Relaxed structures: F-43m AlSb(110) on P-4m2 InGaSb2(100) [zincblende (110)]

1 cell of AlSb(110) on 1 of InGaSb2(100), with [1-10] along [010]; the film is strained by +3.6% and +1.9% in the plane and −1.8% along its normal. The learned potential PET-MAD placed the film on the substrate, for up to three pairs of terminations. DFT then relaxed up to 6 Å on each side of the interface, with the rest of the substrate held and the rest of the film rigid, and the same atoms of each slab alone.

The interface (11 Al, 5 Ga, 5 In and 21 Sb atoms), relaxed in r2SCAN+rVV10:
42
Lattice="4.4447 0 0 0 6.3882 0 0 0 57.6" pbc="T T F"
Sb 2.215 4.46 6.859
In 4.438 5.939 7.61
Ga 2.228 3.246 9.242
Sb 0.003 1.752 9.302
In 0 0 11.519
Sb 2.222 4.681 11.519
Sb 0 1.708 13.741
Ga 2.222 3.194 13.741
In 0 0 15.964
Sb 2.222 4.681 15.964
Sb 0 1.708 18.186
Ga 2.222 3.194 18.186
In 0 0 20.408
Sb 2.222 4.681 20.408
Sb 4.434 1.699 22.637
Ga 2.213 3.184 22.616
Sb 2.207 4.676 24.819
In 4.43 0.008 24.881
Ga 2.204 3.212 27.045
Sb 4.426 1.693 27.132
Al 4.417 0.021 29.209
Sb 2.196 4.864 29.157
Sb 4.407 1.665 31.32
Al 2.186 3.223 31.294
Al 4.402 0.024 33.445
Sb 2.179 4.857 33.425
Sb 4.393 1.661 35.569
Al 2.173 3.228 35.568
Al 4.395 0.034 37.709
Sb 2.171 4.855 37.71
Sb 4.393 1.661 39.851
Al 2.173 3.228 39.851
Al 4.395 0.034 41.992
Sb 2.171 4.855 41.993
Sb 4.393 1.661 44.134
Al 2.173 3.228 44.134
Al 4.4 0.027 46.27
Sb 2.177 4.84 46.283
Sb 4.399 1.709 48.396
Al 2.179 3.266 48.488
Al 4.394 5.978 49.978
Sb 2.171 4.721 50.741

The strained slab of F-43m AlSb(110) alone (11 Al and 11 Sb atoms), relaxed in r2SCAN+rVV10:
22
Lattice="4.4447 0 0 0 6.3882 0 0 0 35.84" pbc="T T F"
Sb 2.17 4.712 7.033
Al 4.393 5.973 7.793
Al 2.179 3.262 9.287
Sb 4.401 1.704 9.377
Al 4.401 0.024 11.501
Sb 2.178 4.841 11.488
Sb 4.393 1.661 13.634
Al 2.173 3.228 13.634
Al 4.395 0.034 15.775
Sb 2.171 4.855 15.776
Sb 4.393 1.661 17.917
Al 2.173 3.228 17.917
Al 4.395 0.034 20.058
Sb 2.171 4.855 20.059
Sb 4.393 1.661 22.2
Al 2.173 3.228 22.2
Al 4.4 0.027 24.336
Sb 2.177 4.84 24.349
Sb 4.399 1.709 26.462
Al 2.179 3.266 26.554
Al 4.394 5.978 28.044
Sb 2.171 4.721 28.807

The interface (11 Al, 5 Ga, 5 In and 21 Sb atoms), relaxed in r2SCAN+rVV10:
42
Lattice="4.4447 0 0 0 6.3882 0 0 0 57.6" pbc="T T F"
Sb 4.442 1.559 6.757
Ga 2.219 2.757 7.617
In 0.003 0.079 9.19
Sb 2.222 4.736 9.35
Sb 0 1.708 11.517
Ga 2.222 3.194 11.517
In 0 0 13.74
Sb 2.222 4.681 13.74
Sb 0 1.708 15.962
Ga 2.222 3.194 15.962
In 0 0 18.184
Sb 2.222 4.681 18.184
Sb 0 1.708 20.407
Ga 2.222 3.194 20.407
In 4.443 0.005 22.635
Sb 2.221 4.688 22.615
Ga 2.219 3.198 24.822
Sb 4.442 1.711 24.862
Sb 2.218 4.684 27.034
In 4.44 0.011 27.096
Al 2.215 3.214 29.274
Sb 4.438 1.688 29.36
Sb 2.213 4.867 31.404
Al 4.436 0.032 31.452
Sb 4.434 1.672 33.576
Al 2.212 3.237 33.553
Al 4.435 0.038 35.706
Sb 2.211 4.859 35.706
Sb 4.433 1.665 37.848
Al 2.212 3.232 37.847
Al 4.435 0.038 39.989
Sb 2.211 4.859 39.989
Sb 4.433 1.665 42.131
Al 2.212 3.232 42.13
Al 4.435 0.038 44.272
Sb 2.211 4.859 44.272
Sb 4.439 1.65 46.421
Al 2.217 3.225 46.408
Sb 2.216 4.908 48.534
Al 4.44 0.077 48.626
Al 2.211 2.789 50.116
Sb 4.432 1.532 50.879
